Relaxed surfaces of TaC6Zr6Bi2In3 (P-3m1)

Miller indices refer to the conventional cell with roughly a = 3.3 Å, c = 33.3 Å. A slab's termination, or an adsorbate's site, needn't be the most stable one. Unless it was free, the lattice is the bulk crystal's, which may come from another functional.

A (01-17) slab (10 Bi, 30 C, 15 In, 5 Ta and 30 Zr atoms), relaxed in r2SCAN+rVV10 with the first 34 atoms held:
90
Lattice="3.3163 0 0 -1.6582 38.9639 0 0 0 27.0737" pbc="T T F"
C 0 37.537 11.382
Zr 0 0.279 11.472
Bi 1.658 9.456 11.532
C 1.658 1.913 11.605
Zr 0 3.543 11.741
C 1.658 5.282 11.811
Zr 0 6.789 12.021
In 0 13.926 12.193
In 0 17.259 12.42
In 0 20.593 12.648
Zr 0 27.729 12.819
C 1.658 29.236 13.029
Zr 0 30.975 13.1
C 1.658 32.605 13.235
Bi 1.658 25.062 13.308
Zr 0 34.239 13.369
C 1.658 35.945 13.459
Ta 0 37.482 13.65
C 0 0.055 13.842
Zr 1.658 1.761 13.932
Bi 0 10.938 13.993
C 0 3.395 14.066
Zr 1.658 5.025 14.201
C 0 6.764 14.272
Zr 1.658 8.271 14.482
In 1.658 15.407 14.653
In 1.658 18.741 14.881
In 1.658 22.074 15.108
Zr 1.658 29.211 15.28
C 0 30.718 15.49
Zr 1.658 32.457 15.56
C 0 34.087 15.696
Bi 0 26.544 15.769
Zr 1.658 35.721 15.829
Bi 1.658 22.358 7.529
In 0.001 14.691 7.831
Zr -0.001 24.986 7.773
C 1.658 26.405 8.013
In 0.001 17.985 8.104
Zr 0 28.162 8.269
C 1.658 29.744 8.307
Zr 0 31.398 8.548
C 1.658 33.105 8.648
Bi -0.001 7.77 8.871
Ta 0 34.576 9.005
C 1.658 36.11 8.99
Zr 0 37.733 9.144
C 0 0.428 9.159
Zr 1.658 2.014 9.35
C 0 3.732 9.374
Zr 1.658 5.2 9.533
In 1.658 12.677 9.87
In 1.658 20.064 9.869
In 1.659 16.111 10.155
Zr 1.658 26.281 10.326
Bi -0.002 23.565 10.502
C 0 27.817 10.516
Zr 1.658 29.515 10.672
C 0 31.17 10.763
Zr 1.658 32.752 10.981
C 0 34.477 11.041
Ta 1.658 36.051 11.295
C 0 37.401 15.948
Ta 1.658 38.899 16.012
C 1.658 1.51 16.261
Zr 0 3.235 16.318
C 1.658 4.816 16.538
Zr 0 6.468 16.628
C 1.658 8.157 16.789
Bi 1.659 12.356 16.805
Zr 0 9.686 16.997
In -0.003 15.418 17.422
In 0.001 23.579 17.416
In -0.008 20.561 17.71
In 1.652 17.964 17.761
Zr 0 30.795 17.769
C 1.658 32.262 17.927
Zr 0 33.979 17.952
C 1.658 35.561 18.15
Zr 0 37.218 18.174
Ta 1.658 1.41 18.297
C 1.658 38.843 18.317
Bi 1.658 28.228 18.439
C 0 2.881 18.653
Zr 1.658 4.581 18.753
C 0 6.232 19
Zr 1.658 7.806 19.042
C 0 9.563 19.3
Zr 1.659 10.975 19.549
Bi 0 13.592 19.967

A (01-17) slab (10 Bi, 30 C, 15 In, 5 Ta and 30 Zr atoms), relaxed in r2SCAN+rVV10 with the first 32 atoms held:
90
Lattice="3.3163 0 0 -1.6582 38.9639 0 0 0 27.1293" pbc="T T F"
Ta 0 37.482 11.418
C 0 0.055 11.609
Zr 1.658 1.761 11.699
C 0 3.395 11.833
Bi 0 10.938 11.76
Zr 1.658 5.025 11.968
C 0 6.764 12.039
Zr 1.658 8.271 12.249
In 1.658 15.407 12.42
In 1.658 18.741 12.648
In 1.658 22.074 12.875
Zr 1.658 29.211 13.047
C 0 30.718 13.257
Zr 1.658 32.457 13.327
Bi 0 26.544 13.536
C 0 34.087 13.463
Zr 1.658 35.721 13.596
C 0 37.427 13.686
Ta 0 0 13.878
C 1.658 1.537 14.07
Zr 0 3.243 14.159
Bi 1.658 12.42 14.22
C 1.658 4.877 14.293
Zr 0 6.507 14.429
C 1.658 8.246 14.499
Zr 0 9.753 14.709
In 0 16.889 14.881
In 0 20.223 15.108
In 0 23.556 15.335
Zr 0 30.693 15.507
C 1.658 32.2 15.717
Zr 0 33.939 15.787
In 1.657 16.526 7.868
In 1.656 19.726 7.93
Bi -0.002 23.769 7.856
Zr 1.657 26.417 8.036
C 0 27.841 8.252
In 1.657 12.4 8.433
Zr 1.658 29.603 8.501
C 0 31.19 8.53
Zr 1.658 32.842 8.766
C 0 34.556 8.848
Bi 1.658 9.192 9.07
Ta 1.658 36.022 9.191
C 0 37.572 9.197
Zr 0 0.255 9.364
C 1.658 1.904 9.382
Zr 0 3.496 9.578
C 1.658 5.21 9.6
Zr 0 6.677 9.755
In -0.001 14.672 9.935
In 0 17.954 10.202
In -0.001 21.347 10.179
Zr -0.001 27.738 10.568
C 1.658 29.279 10.75
Bi 1.655 25.015 10.781
Zr 0 30.981 10.896
C 1.658 32.633 10.984
Zr 0 34.218 11.196
C 1.658 35.937 11.236
C 1.658 35.572 15.95
Zr 0 37.198 15.998
Bi 1.658 28.046 16.1
Ta 1.658 1.424 16.236
C 1.658 38.886 16.156
C 0 2.999 16.485
Zr 1.658 4.726 16.546
C 0 6.309 16.765
Zr 1.658 7.965 16.855
C 0 9.664 17.008
Bi 0.002 13.92 17.028
Zr 1.658 11.199 17.204
In 1.66 17.337 17.691
In 1.658 20.349 17.702
In 1.659 23.397 17.999
Zr 1.658 32.286 17.994
C 0 33.751 18.152
Zr 1.658 35.474 18.178
C 0 37.052 18.359
Zr 1.658 38.7 18.38
C 1.658 1.364 18.532
Ta 0 2.899 18.521
Bi 0 29.724 18.681
C 1.658 4.372 18.879
Zr 0 6.081 18.978
C 1.658 7.735 19.22
Zr 0 9.318 19.257
C 1.658 11.074 19.512
Zr 0 12.492 19.751
Bi 1.658 15.105 20.116
